Relaxed structures from a DFT study of Sb on Si's site at the 90° Shockley partial in Si (Fd-3m)

They can include metastable forms and reference structures, such as a clean host or a free molecule. Learned potentials proposed many of the starting structures, and made any amorphous part.

The defect in the dipole's cell (SbSi575, charge +1), relaxed in r2SCAN:
576
Lattice="18.8602 -18.9094 0.0129 21.0645 18.9094 -0.0214 0 0 15.3992" pbc="T T T"
Si 19.64 -16.15 0.019
Si 21.828 -15.35 0.019
Si 15.072 -12.994 0.015
Si 21.736 -12.993 0.014
Si 17.293 -12.201 0.017
Si 23.922 -12.166 0.013
Si 10.55 -9.861 0.017
Si 17.261 -9.836 0.013
Si 23.895 -9.825 0.009
Si 19.486 -9.053 0.012
Si 19.515 -6.693 0.011
Si 26.122 -6.708 0.008
Si 8.259 -5.883 0.01
Si 15.07 -5.896 0.005
Si 21.743 -5.903 0.01
Si 28.332 -5.941 0.029
Si 34.824 -3.634 -0.005
Si 15.166 -3.531 0.003
Si 21.835 -3.543 0.014
Si 3.681 -2.757 0.02
Si 17.439 -2.755 0.004
Si 24.064 -2.747 0.015
Si 17.737 -0.406 0.013
Si 1.083 0.397 0.03
Si 19.975 0.4 -0.005
Si 20.259 2.75 0.006
Si 34.019 2.711 0.016
Si 7.339 2.787 0.002
Si 13.745 2.891 0.017
Si 22.508 3.547 0.006
Si 15.953 3.604 0.007
Si 36.228 3.552 0.006
Si 29.363 5.838 0.024
Si 16.017 5.939 0.01
Si 22.617 5.905 0.004
Si 31.611 6.648 0
Si 18.226 6.71 0.003
Si 24.861 6.682 0.007
Si 11.652 9.042 0.003
Si 24.892 9.048 0.003
Si 18.249 9.056 0.006
Si 13.852 9.821 0.026
Si 20.457 9.85 -0.001
Si 27.128 9.83 0.015
Si 20.424 12.205 -0.002
Si 27.103 12.205 0.002
Si 16.025 12.94 -0.009
Si 22.632 12.996 -0.004
Si 22.538 15.354 -0.006
Si 18.117 16.136 -0.006
Si 28.4 -3.595 0.073
Si 3.348 -0.399 0.082
Si 7.629 0.425 0.072
Si 29.334 3.442 0.051
Si 13.831 12.155 0.063
Si 30.606 -2.841 0.166
Si 13.349 0.61 0.263
Si 31.142 -0.598 0.67
Si 11.135 0.613 1.254
Si 33.347 -0.602 1.665
Si 11.718 -3.425 1.805
Si 10.579 2.864 1.76
Si 16.326 -16.144 1.943
Si 18.526 -15.344 1.945
Si 18.423 -12.988 1.939
Si 25.023 -12.963 1.923
Si 13.898 -12.253 1.939
Si 20.63 -12.199 1.937
Si 13.892 -9.861 1.93
Si 20.596 -9.843 1.933
Si 27.187 -9.825 1.908
Si 16.132 -9.062 1.94
Si 29.404 -9.103 1.927
Si 9.431 -9.039 1.944
Si 22.804 -9.044 1.935
Si 29.405 -6.782 1.936
Si 16.164 -6.686 1.941
Si 22.83 -6.694 1.933
Si 9.435 -6.635 1.931
Si 18.411 -5.907 1.937
Si 25.044 -5.91 1.929
Si 11.687 -5.823 1.869
Si 25.136 -3.559 1.929
Si 4.835 -3.534 1.949
Si 18.51 -3.543 1.942
Si 33.754 -2.892 1.931
Si 14.055 -2.702 1.907
Si 20.758 -2.749 1.934
Si 21.042 -0.398 1.913
Si 27.615 -0.421 1.888
Si 23.314 0.395 1.865
Si 37.713 0.405 1.917
Si 23.619 2.745 1.919
Si 4.074 2.759 1.934
Si 16.967 2.755 1.936
Si 32.736 3.39 1.932
Si 19.192 3.548 1.933
Si 25.91 3.501 1.919
Si 6.226 3.605 1.905
Si 12.713 3.722 1.923
Si 32.722 5.805 1.922
Si 19.297 5.902 1.929
Si 25.987 5.876 1.923
Si 12.739 6.028 1.935
Si 14.951 6.737 1.935
Si 21.521 6.7 1.928
Si 8.341 6.762 1.862
Si 28.267 9.033 1.939
Si 14.957 9.064 1.948
Si 21.556 9.059 1.927
Si 17.155 9.847 1.93
Si 23.78 9.849 1.925
Si 17.12 12.189 1.93
Si 23.756 12.213 1.924
Si 19.312 12.989 1.924
Si 25.979 13.009 1.927
Si 19.218 15.339 1.919
Si 21.402 16.144 1.918
Si 21.083 18.502 1.927
Si 31.594 -6.01 2.022
Si 27.351 -2.778 1.974
Si 7.058 -2.707 1.956
Si 14.529 -0.375 2.008
Si 4.479 0.413 2.001
Si 16.746 0.402 1.96
Si 30.386 2.654 2.034
Si 28.25 6.635 1.962
Si 31.582 -3.686 2.095
Si 6.792 -0.341 2.107
Si 29.81 0.348 2.327
Si 11.234 -0.344 3.462
Si 34.256 0.341 3.681
Si 9.468 3.679 3.695
Si 26.087 -9.074 3.839
Si 12.776 -9.03 3.847
Si 26.092 -6.747 3.849
Si 12.791 -6.631 3.825
Si 24.068 -2.757 3.846
Si 10.658 -2.65 3.754
Si 24.293 -0.402 3.823
Si 36.568 -0.416 3.786
Si 1.104 0.405 3.847
Si 26.509 0.379 3.775
Si 33.988 2.707 3.83
Si 13.688 2.776 3.827
Si 22.521 3.544 3.844
Si 36.212 3.534 3.837
Si 22.628 5.908 3.847
Si 9.451 6.003 3.764
Si 24.873 6.691 3.843
Si 24.909 9.066 3.845
Si 20.415 12.194 3.849
Si 27.147 12.254 3.847
Si 22.622 12.986 3.847
Si 22.523 15.342 3.841
Si 18.112 16.147 3.839
Si 19.647 -16.146 3.87
Si 21.833 -15.343 3.87
Si 15.065 -13.009 3.859
Si 21.733 -12.993 3.862
Si 17.288 -12.213 3.862
Si 23.925 -12.197 3.857
Si 10.547 -9.868 3.864
Si 23.888 -9.854 3.855
Si 17.261 -9.849 3.859
Si 19.486 -9.061 3.858
Si 19.517 -6.702 3.856
Si 28.306 -6.043 3.854
Si 15.052 -5.87 3.864
Si 21.741 -5.905 3.855
Si 8.322 -5.803 3.864
Si 28.336 -3.736 3.86
Si 21.842 -3.55 3.851
Si 34.822 -3.611 3.881
Si 15.122 -3.493 3.869
Si 8.31 -3.388 3.854
Si 3.658 -2.766 3.865
Si 17.413 -2.742 3.865
Si 3.335 -0.406 3.871
Si 17.72 -0.393 3.921
Si 13.431 0.42 3.901
Si 19.991 0.399 3.871
Si 26.985 2.706 3.876
Si 20.27 2.751 3.854
Si 7.294 2.89 3.857
Si 15.902 3.553 3.857
Si 29.356 5.827 3.916
Si 15.995 5.905 3.859
Si 31.609 6.637 3.855
Si 18.209 6.688 3.853
Si 11.643 6.768 3.852
Si 18.239 9.038 3.851
Si 11.64 9.088 3.859
Si 13.857 9.815 3.878
Si 20.446 9.839 3.852
Si 27.15 9.863 3.855
Si 13.843 12.138 3.911
Si 16.021 12.956 3.863
Si 30.466 -2.866 4.027
Si 29.323 3.428 3.98
Si 7.703 0.6 4.123
Si 29.91 -0.615 4.532
Si 9.907 0.604 5.123
Si 27.694 -0.609 5.517
Si 10.446 2.847 5.627
Si 11.708 -3.435 5.739
Si 27.29 -2.892 5.745
Si 33.417 -0.428 5.715
Si 37.699 0.397 5.705
Si 8.356 6.742 5.713
Si 21.104 18.51 5.743
Si 16.3 -16.154 5.787
Si 18.508 -15.356 5.793
Si 18.412 -12.998 5.79
Si 25.022 -12.948 5.795
Si 13.941 -12.205 5.784
Si 20.621 -12.209 5.788
Si 20.585 -9.854 5.786
Si 13.914 -9.83 5.77
Si 27.194 -9.835 5.757
Si 22.793 -9.063 5.779
Si 29.399 -9.072 5.793
Si 9.43 -9.045 5.79
Si 16.149 -9.048 5.781
Si 16.178 -6.681 5.778
Si 22.812 -6.717 5.78
Si 29.4 -6.749 5.799
Si 9.434 -6.645 5.786
Si 31.602 -6.001 5.844
Si 18.422 -5.906 5.78
Si 25.021 -5.946 5.771
Si 11.681 -5.832 5.763
Si 4.819 -3.552 5.781
Si 25.083 -3.611 5.773
Si 18.523 -3.547 5.776
Si 33.709 -2.791 5.783
Si 7.028 -2.709 5.771
Si 14.016 -2.696 5.819
Si 20.769 -2.749 5.772
Si 21.059 -0.4 5.788
Si 4.318 0.407 5.822
Si 16.588 0.407 5.845
Si 23.296 0.409 5.767
Si 16.955 2.749 5.784
Si 4.078 2.771 5.783
Si 23.597 2.758 5.778
Si 19.189 3.54 5.776
Si 25.868 3.541 5.774
Si 32.86 3.512 5.787
Si 6.235 3.627 5.8
Si 12.66 3.576 5.752
Si 12.707 5.919 5.758
Si 19.296 5.899 5.777
Si 25.97 5.904 5.777
Si 32.785 5.885 5.775
Si 14.916 6.693 5.784
Si 21.523 6.69 5.774
Si 28.228 6.669 5.81
Si 14.939 9.033 5.798
Si 21.556 9.05 5.774
Si 28.258 9.054 5.787
Si 17.146 9.815 5.776
Si 23.78 9.836 5.773
Si 17.123 12.156 5.772
Si 23.751 12.2 5.769
Si 19.308 12.988 5.772
Si 25.972 12.994 5.771
Si 19.222 15.345 5.764
Si 21.408 16.147 5.766
Si 31.585 -3.679 5.896
Si 6.526 -0.375 5.883
Si 14.265 -0.336 5.947
Si 30.636 2.685 5.888
Si 31.233 0.378 6.173
Si 9.813 -0.375 7.309
Si 26.762 0.357 7.517
Si 10.408 -2.682 7.596
Si 24.444 -0.404 7.635
Si 34.521 0.375 7.601
Si 9.464 3.67 7.586
Si 9.442 5.992 7.639
Si 19.64 -16.15 7.718
Si 21.828 -15.35 7.719
Si 15.071 -12.994 7.714
Si 21.736 -12.993 7.713
Si 17.293 -12.202 7.716
Si 23.922 -12.166 7.711
Si 10.549 -9.862 7.717
Si 17.26 -9.837 7.712
Si 23.895 -9.825 7.706
Si 12.785 -9.051 7.698
Si 19.485 -9.053 7.71
Si 26.104 -9.048 7.682
Si 12.814 -6.666 7.675
Si 19.515 -6.693 7.71
Si 26.121 -6.709 7.692
Si 8.259 -5.883 7.71
Si 15.069 -5.896 7.705
Si 21.742 -5.903 7.704
Si 28.331 -5.941 7.716
Si 28.397 -3.595 7.681
Si 34.823 -3.635 7.675
Si 8.185 -3.51 7.699
Si 15.166 -3.531 7.704
Si 21.832 -3.544 7.7
Si 3.681 -2.757 7.72
Si 17.439 -2.755 7.704
Si 24.059 -2.746 7.68
Si 17.737 -0.406 7.713
Si 36.729 -0.41 7.663
Si 1.082 0.397 7.73
Si 19.975 0.4 7.693
Si 20.259 2.749 7.705
Si 27.021 2.714 7.658
Si 34.018 2.71 7.713
Si 7.339 2.787 7.7
Si 13.745 2.891 7.716
Si 29.332 3.44 7.743
Si 22.508 3.547 7.704
Si 15.954 3.604 7.706
Si 36.227 3.551 7.705
Si 29.362 5.836 7.721
Si 16.017 5.939 7.708
Si 22.617 5.905 7.704
Si 31.61 6.647 7.699
Si 11.649 6.724 7.678
Si 18.226 6.71 7.703
Si 24.861 6.682 7.706
Si 11.652 9.043 7.678
Si 24.892 9.048 7.704
Si 18.249 9.056 7.704
Si 13.851 9.821 7.724
Si 20.457 9.85 7.699
Si 27.128 9.83 7.715
Si 20.424 12.205 7.696
Si 27.103 12.205 7.702
Si 16.025 12.94 7.688
Si 22.632 12.996 7.695
Si 22.538 15.354 7.693
Si 18.116 16.136 7.686
Si 3.348 -0.399 7.781
Si 7.629 0.425 7.771
Si 13.83 12.156 7.755
Si 30.602 -2.843 7.853
Si 13.349 0.61 7.963
Si 31.143 -0.602 8.358
Si 11.135 0.613 8.954
Si 33.346 -0.603 9.362
Si 11.719 -3.424 9.505
Si 27.265 -2.703 9.49
Si 10.578 2.864 9.459
Si 16.325 -16.145 9.642
Si 18.525 -15.345 9.644
Si 18.422 -12.989 9.638
Si 25.022 -12.965 9.621
Si 13.898 -12.253 9.638
Si 20.629 -12.2 9.636
Si 13.893 -9.861 9.63
Si 20.594 -9.844 9.632
Si 27.185 -9.83 9.602
Si 16.133 -9.062 9.639
Si 29.413 -9.132 9.613
Si 9.431 -9.039 9.643
Si 22.803 -9.047 9.632
Si 29.423 -6.816 9.597
Si 16.165 -6.686 9.641
Si 22.827 -6.695 9.63
Si 9.435 -6.635 9.63
Si 18.412 -5.907 9.637
Si 25.046 -5.917 9.614
Si 11.687 -5.823 9.569
Si 25.091 -3.561 9.609
Si 4.834 -3.535 9.649
Si 18.514 -3.543 9.64
Si 33.777 -2.891 9.618
Si 14.056 -2.702 9.608
Si 20.764 -2.749 9.628
Si 21.043 -0.398 9.612
Si 27.604 -0.369 9.568
Si 23.314 0.396 9.56
Si 37.711 0.404 9.615
Si 23.619 2.745 9.617
Si 4.074 2.758 9.634
Si 16.967 2.756 9.636
Si 32.737 3.391 9.63
Si 19.193 3.547 9.633
Si 25.912 3.497 9.613
Si 6.226 3.602 9.604
Si 12.713 3.724 9.621
Si 32.722 5.806 9.621
Si 19.297 5.902 9.629
Si 25.988 5.873 9.621
Si 12.737 6.031 9.629
Si 14.951 6.735 9.634
Si 21.521 6.699 9.628
Si 8.341 6.757 9.56
Si 28.267 9.032 9.638
Si 14.957 9.062 9.644
Si 21.556 9.058 9.627
Si 17.155 9.846 9.629
Si 23.78 9.848 9.626
Si 17.121 12.189 9.627
Si 23.756 12.212 9.624
Si 19.312 12.989 9.622
Si 25.979 13.009 9.627
Si 19.215 15.339 9.615
Si 21.399 16.143 9.616
Si 21.082 18.501 9.626
Si 31.603 -6.017 9.726
Si 7.057 -2.707 9.656
Si 14.529 -0.374 9.709
Si 4.479 0.412 9.701
Si 16.747 0.402 9.66
Si 30.386 2.661 9.73
Si 28.25 6.633 9.66
Si 31.61 -3.689 9.764
Si 6.792 -0.341 9.806
Si 29.814 0.354 10.013
Si 11.234 -0.344 11.162
Si 34.256 0.34 11.38
Si 9.468 3.678 11.394
Si 26.075 -9.104 11.538
Si 12.776 -9.03 11.547
Si 26.05 -6.779 11.549
Si 12.792 -6.631 11.524
Sb 28.324 -3.755 11.546
Si 24.066 -2.748 11.546
Si 10.658 -2.65 11.453
Si 24.287 -0.395 11.524
Si 36.569 -0.416 11.485
Si 1.103 0.403 11.546
Si 26.504 0.383 11.478
Si 33.987 2.707 11.529
Si 13.686 2.779 11.527
Si 22.522 3.543 11.544
Si 36.212 3.534 11.536
Si 22.628 5.907 11.547
Si 9.45 6.002 11.463
Si 24.875 6.687 11.543
Si 24.91 9.062 11.545
Si 20.415 12.194 11.548
Si 27.146 12.253 11.547
Si 22.621 12.986 11.546
Si 22.52 15.341 11.541
Si 18.115 16.147 11.539
Si 19.645 -16.149 11.569
Si 21.83 -15.348 11.57
Si 15.065 -13.009 11.558
Si 21.728 -12.999 11.562
Si 17.289 -12.213 11.561
Si 23.92 -12.209 11.557
Si 10.548 -9.868 11.563
Si 23.875 -9.869 11.555
Si 17.262 -9.849 11.559
Si 19.487 -9.061 11.558
Si 19.518 -6.702 11.556
Si 28.307 -6.263 11.556
Si 15.054 -5.87 11.563
Si 21.743 -5.905 11.555
Si 8.322 -5.803 11.564
Si 21.842 -3.55 11.55
Si 34.825 -3.612 11.581
Si 15.125 -3.493 11.569
Si 8.31 -3.389 11.554
Si 3.656 -2.767 11.564
Si 17.418 -2.742 11.566
Si 3.335 -0.407 11.57
Si 17.722 -0.393 11.621
Si 13.43 0.423 11.6
Si 19.993 0.399 11.571
Si 26.986 2.71 11.577
Si 20.271 2.75 11.554
Si 7.294 2.889 11.556
Si 15.902 3.553 11.557
Si 29.356 5.828 11.616
Si 15.994 5.904 11.559
Si 31.609 6.638 11.555
Si 18.208 6.688 11.552
Si 11.644 6.762 11.551
Si 18.239 9.038 11.55
Si 11.644 9.082 11.558
Si 13.86 9.808 11.578
Si 20.446 9.839 11.552
Si 27.15 9.861 11.555
Si 13.853 12.13 11.61
Si 16.027 12.955 11.562
Si 30.636 -2.783 11.733
Si 29.325 3.429 11.681
Si 7.703 0.6 11.823
Si 29.922 -0.578 12.236
Si 9.906 0.604 12.823
Si 27.699 -0.575 13.233
Si 10.445 2.848 13.327
Si 11.709 -3.435 13.438
Si 33.422 -0.425 13.418
Si 37.699 0.397 13.405
Si 8.355 6.738 13.415
Si 21.104 18.509 13.443
Si 16.3 -16.154 13.487
Si 18.508 -15.357 13.492
Si 18.412 -12.998 13.49
Si 25.02 -12.951 13.496
Si 13.943 -12.203 13.484
Si 20.621 -12.21 13.489
Si 20.584 -9.854 13.486
Si 13.915 -9.828 13.47
Si 27.192 -9.839 13.463
Si 22.793 -9.065 13.481
Si 29.407 -9.101 13.505
Si 9.43 -9.046 13.49
Si 16.151 -9.047 13.481
Si 29.419 -6.783 13.538
Si 16.18 -6.681 13.477
Si 22.81 -6.717 13.482
Si 9.434 -6.645 13.486
Si 25.025 -5.95 13.485
Si 31.613 -6.008 13.54
Si 18.424 -5.905 13.48
Si 11.681 -5.831 13.463
Si 4.819 -3.552 13.48
Si 25.047 -3.612 13.488
Si 18.528 -3.547 13.478
Si 33.731 -2.788 13.495
Si 7.027 -2.71 13.47
Si 14.016 -2.696 13.517
Si 20.777 -2.749 13.479
Si 21.06 -0.399 13.49
Si 4.318 0.406 13.522
Si 16.588 0.407 13.544
Si 23.298 0.409 13.474
Si 16.954 2.749 13.484
Si 4.078 2.769 13.483
Si 23.599 2.758 13.48
Si 19.189 3.54 13.476
Si 25.872 3.534 13.482
Si 32.864 3.515 13.487
Si 6.235 3.625 13.5
Si 12.659 3.578 13.454
Si 12.705 5.922 13.463
Si 19.295 5.899 13.476
Si 25.972 5.9 13.479
Si 32.786 5.888 13.475
Si 14.916 6.691 13.485
Si 21.523 6.69 13.473
Si 28.228 6.668 13.511
Si 14.94 9.031 13.501
Si 21.556 9.05 13.473
Si 28.258 9.053 13.487
Si 17.146 9.815 13.477
Si 23.781 9.835 13.472
Si 17.125 12.156 13.474
Si 23.751 12.2 13.468
Si 19.309 12.988 13.472
Si 25.972 12.994 13.47
Si 19.22 15.344 13.467
Si 21.407 16.147 13.467
Si 31.613 -3.685 13.629
Si 27.22 -2.817 13.615
Si 6.526 -0.376 13.583
Si 14.265 -0.335 13.646
Si 30.638 2.695 13.593
Si 31.244 0.393 13.889
Si 9.813 -0.375 15.008
Si 10.408 -2.683 15.295
Si 24.448 -0.405 15.34
Si 26.77 0.354 15.253
Si 34.524 0.376 15.306
Si 9.464 3.67 15.287
Si 9.442 5.992 15.342
Si 12.785 -9.051 15.397
Si 26.104 -9.047 15.387
Si 12.814 -6.666 15.374
Si 8.185 -3.51 15.398
Si 36.731 -0.409 15.365
Si 27.024 2.712 15.372
Si 11.649 6.723 15.387
